Relaxed crystal structures

YRh2B (P6222), relaxed in r2SCAN:
{"group": "P6_222", "cell": {"a": 5.325, "c": 7.53}, "sites": [["Y", "3c", 0.5, 0, 0], ["Rh", "6i", 0.1457, 0.2914, 0], ["B", "3d", 0.5, 0, 0.5]]}

Y2Rh2B (C2/c), no spin, relaxed in r2SCAN:
{"group": "C2/c", "cell": {"a": 10.324, "b": 5.384, "c": 6.6, "beta": 100.29}, "sites": [["Y", "8f", 0.3565, 0.1283, 0.3559], ["Rh", "8f", 0.12, 0.1165, 0.0173], ["B", "4e", 0, 0.089, 0.25]]}

YRhB (C2/c), relaxed in r2SCAN:
{"group": "C2/c", "cell": {"a": 10.39, "b": 5.506, "c": 7.368, "beta": 113.72}, "sites": [["Y", "8f", 0.3495, 0.1247, 0.3612], ["Rh", "8f", 0.114, 0.1012, 0.9641], ["B", "8f", 0.0614, 0.1597, 0.2036]]}

ScRhB (P-62m), relaxed in PBE:
{"group": "P-62m", "cell": {"a": 9.091, "c": 3.271}, "sites": [["Sc", "3f", 0.7948, 0, 0], ["Sc", "3f", 0.4225, 0, 0], ["Rh", "6k", 0.4721, 0.2734, 0.5], ["B", "1b", 0, 0, 0.5], ["B", "3g", 0.2015, 0, 0.5], ["B", "2c", "1/3", "2/3", 0]]}

ZrRhB (P-62m), relaxed in PBE:
{"group": "P-62m", "cell": {"a": 9.071, "c": 3.409}, "sites": [["Zr", "3f", 0.801, 0, 0], ["Zr", "3f", 0.4163, 0, 0], ["Rh", "6k", 0.4756, 0.2774, 0.5], ["B", "1b", 0, 0, 0.5], ["B", "3g", 0.2054, 0, 0.5], ["B", "2c", "1/3", "2/3", 0]]}

MgRhB (P-62m), relaxed in PBE:
{"group": "P-62m", "cell": {"a": 8.912, "c": 3.175}, "sites": [["Mg", "3f", 0.8, 0, 0], ["Mg", "3f", 0.4485, 0, 0], ["Rh", "6k", 0.4615, 0.2524, 0.5], ["B", "1b", 0, 0, 0.5], ["B", "3g", 0.2083, 0, 0.5], ["B", "2c", "1/3", "2/3", 0]]}

LaRh2B (P4/nmm), no spin, relaxed in r2SCAN:
{"group": "P4/nmm", "origin": 2, "cell": {"a": 3.998, "c": 8.671}, "sites": [["Rh", "2a", 0.75, 0.25, 0], ["B", "2c", 0.25, 0.25, 0.0952], ["Rh", "2c", 0.25, 0.25, 0.3335], ["La", "2c", 0.25, 0.25, 0.6974]]}

Y2Rh3B2 (Cmcm), no spin, relaxed in r2SCAN:
{"group": "Cmcm", "cell": {"a": 3.826, "b": 28.638, "c": 4.002}, "sites": [["Y", "4c", 0, 0.6719, 0.25], ["Y", "4c", 0, 0.0564, 0.25], ["Rh", "4c", 0, 0.2503, 0.25], ["Rh", "4c", 0, 0.865, 0.25], ["Rh", "4c", 0, 0.4681, 0.25], ["B", "4c", 0, 0.786, 0.25], ["B", "4c", 0, 0.3985, 0.25]]}

La2Rh3B2 (Cmcm), no spin, relaxed in r2SCAN:
{"group": "Cmcm", "cell": {"a": 3.87, "b": 30.353, "c": 4.126}, "sites": [["La", "4c", 0, 0.6717, 0.25], ["La", "4c", 0, 0.0552, 0.25], ["Rh", "4c", 0, 0.2499, 0.25], ["Rh", "4c", 0, 0.8665, 0.25], ["Rh", "4c", 0, 0.4658, 0.25], ["B", "4c", 0, 0.7822, 0.25], ["B", "4c", 0, 0.3992, 0.25]]}

La4Rh7B4 (Cm), relaxed in PBE:
{"group": "Cm", "cell": {"a": 8.088, "b": 8.015, "c": 8.412, "beta": 103.63}, "sites": [["Rh", "2a", 0.5, 0, 0], ["Rh", "4b", 0.2507, 0.2509, 0.0024], ["B", "2a", 0.294, 0, 0.1174], ["B", "2a", 0.761, 0, 0.1232], ["B", "4b", 0.9706, 0.2641, 0.8826], ["Rh", "2a", 0.3429, 0, 0.3711], ["Rh", "2a", 0.8393, 0, 0.3768], ["Rh", "4b", 0.9047, 0.2612, 0.6281], ["La", "4b", 0.0715, 0.24, 0.2944], ["La", "2a", 0.1614, 0, 0.7151], ["La", "2a", 0.6888, 0, 0.7098]]}

La3Rh5B3 (Pmm2), relaxed in r2SCAN:
{"group": "Pmm2", "cell": {"a": 3.913, "b": 4.057, "c": 11.838}, "sites": [["Rh", "1c", 0.5, 0, -0.0014], ["Rh", "1b", 0, 0.5, 0], ["B", "1a", 0, 0, 0.0762], ["Rh", "1a", 0, 0, 0.307], ["B", "1c", 0.5, 0, 0.3869], ["Rh", "1c", 0.5, 0, 0.558], ["Rh", "1d", 0.5, 0.5, 0.7388], ["B", "1d", 0.5, 0.5, 0.9215], ["La", "1d", 0.5, 0.5, 0.2001], ["La", "1b", 0, 0.5, 0.5014], ["La", "1a", 0, 0, 0.7829]]}
